Relaxed crystal structures

SbNS2Cl6 (Immm), relaxed in r2SCAN+D4:
{"group": "Immm", "cell": {"a": 9.234, "b": 7.924, "c": 7.034}, "sites": [["Sb", "2a", 0, 0, 0], ["N", "2b", 0, 0.5, 0.5], ["S", "4h", 0, 0.3117, 0.5], ["Cl", "4g", 0, 0.3, 0], ["Cl", "8m", 0.1817, 0, 0.2436]]}

SbN2S2Cl5 (C2/m), relaxed in r2SCAN+D4:
{"group": "C2/m", "cell": {"a": 13.55, "b": 7.281, "c": 12.217, "beta": 103.48}, "sites": [["Sb", "4i", 0.2099, 0, 0.6885], ["Cl", "4i", 0.2636, 0, 0.5219], ["Cl", "8j", 0.0843, 0.2289, 0.6388], ["Cl", "8j", 0.3278, 0.2272, 0.7796], ["N", "4i", 0.1601, 0, 0.8525], ["N", "4i", 0.0964, 0, 1.0074], ["S", "4i", 0.0433, 0, 0.8727], ["S", "4i", 0.2119, 0, 0.9888]]}

SbSBr3Cl6 (R-3m), relaxed in r2SCAN+D4:
{"group": "R-3m", "cell": {"a": 10.889, "c": 18.611}, "sites": [["Sb", "6c", 0, 0, 0.167], ["S", "6c", 0, 0, 0.3641], ["Cl", "18h", 0.1046, 0.8954, 0.0968], ["Br", "18h", 0.8893, 0.1107, 0.2513], ["Cl", "18h", 0.096, 0.904, 0.4149]]}

SbSI3Cl6 (R-3m), relaxed in r2SCAN+D4:
{"group": "R-3m", "cell": {"a": 11.362, "c": 19.072}, "sites": [["Sb", "6c", 0, 0, 0.1682], ["S", "6c", 0, 0, 0.3647], ["Cl", "18h", 0.1002, 0.8998, 0.0981], ["I", "18h", 0.8837, 0.1163, 0.2578], ["Cl", "18h", 0.0922, 0.9078, 0.4178]]}

SbSCl7 (Fmm2), relaxed in r2SCAN+D4:
{"group": "Fmm2", "cell": {"a": 14.773, "b": 15.161, "c": 9.786}, "sites": [["Sb", "8d", 0.1574, 0, 0.87], ["S", "8c", 0, 0.1555, 0.1437], ["Cl", "8c", 0, 0.1255, 0.8716], ["Cl", "8d", 0.1282, 0, 0.1143], ["Cl", "16e", 0.2633, 0.1192, 0.9039], ["Cl", "8c", 0, 0.1359, 0.3518], ["Cl", "16e", 0.106, 0.2378, 0.125]]}

SbSICl8 (C2/m), relaxed in r2SCAN+D4:
{"group": "C2/m", "cell": {"a": 14.414, "b": 10.702, "c": 8.638, "beta": 106.23}, "sites": [["Sb", "4i", 0.174, 0, 0.8426], ["S", "4i", 0.3637, 0, 0.6324], ["I", "4i", 0.1415, 0, 0.5029], ["Cl", "4i", 0.2105, 0, 0.1258], ["Cl", "8j", 0.0569, 0.1604, 0.8176], ["Cl", "8j", 0.2982, 0.1576, 0.8569], ["Cl", "4i", 0.5022, 0, 0.7858], ["Cl", "8j", 0.3738, 0.1479, 0.4917]]}

SbSBrCl6 (Fmm2), relaxed in r2SCAN+D4:
{"group": "Fmm2", "cell": {"a": 15.433, "b": 17.452, "c": 7.982}, "sites": [["Sb", "8d", 0.1669, 0, 0.87], ["S", "8c", 0, 0.1424, 0.1844], ["Br", "8c", 0, 0.1109, 0.8222], ["Cl", "8d", 0.112, 0, 0.1544], ["Cl", "16e", 0.2632, 0.1022, 0.9538], ["Cl", "8c", 0, 0.1262, 0.4431], ["Cl", "16e", 0.1018, 0.2131, 0.1622]]}

SbSCl7 (P-1), relaxed in r2SCAN+D4:
{"group": "P-1", "cell": {"a": 6.829, "b": 9.329, "c": 8.294, "alpha": 93.48, "beta": 104.91, "gamma": 92.29}, "sites": [["Sb", "2i", 0.306, 0.0483, 0.1372], ["S", "2i", 1.0421, 0.3032, 0.7357], ["Cl", "2i", 1.0053, 0.2067, 0.0713], ["Cl", "2i", 0.5144, 0.2493, 0.2869], ["Cl", "2i", 0.3725, 0.1386, 0.8121], ["Cl", "2i", 0.2064, 0.9688, 0.3803], ["Cl", "2i", 0.235, 0.4734, 0.8445], ["Cl", "2i", 0.7724, 0.4034, 0.7163], ["Cl", "2i", 0.06, 0.3045, 0.4978]]}

SbSBrCl6 (P-1), relaxed in r2SCAN+D4:
{"group": "P-1", "cell": {"a": 7.191, "b": 9.767, "c": 8.101, "alpha": 94.72, "beta": 106.97, "gamma": 95.99}, "sites": [["Sb", "2i", 0.2841, 0.0622, 0.1152], ["S", "2i", 0.1215, 0.334, 0.7608], ["Cl", "2i", 0.1337, 0.2768, 0.1253], ["Cl", "2i", 0.5474, 0.1451, 0.3662], ["Br", "2i", 0.4994, 0.2106, 0.9023], ["Cl", "2i", 0.0621, 0.9697, 0.2805], ["Cl", "2i", 0.2725, 0.5265, 0.8588], ["Cl", "2i", 0.8423, 0.3773, 0.7182], ["Cl", "2i", 0.1374, 0.3117, 0.5161]]}

SbSCl7 (P-1), relaxed in r2SCAN+D4:
{"group": "P-1", "cell": {"a": 6.954, "b": 9.608, "c": 8.138, "alpha": 93.35, "beta": 106.3, "gamma": 96.42}, "sites": [["Sb", "2i", 0.2892, 0.0616, 0.1059], ["S", "2i", 0.1204, 0.3292, 0.7592], ["Cl", "2i", 0.1343, 0.2781, 0.1218], ["Cl", "2i", 0.5603, 0.1391, 0.3536], ["Cl", "2i", 0.4936, 0.2068, 0.9115], ["Cl", "2i", 0.0549, 0.9666, 0.2793], ["Cl", "2i", 0.2753, 0.5247, 0.8417], ["Cl", "2i", 0.8338, 0.3749, 0.7136], ["Cl", "2i", 0.1438, 0.3026, 0.5184]]}
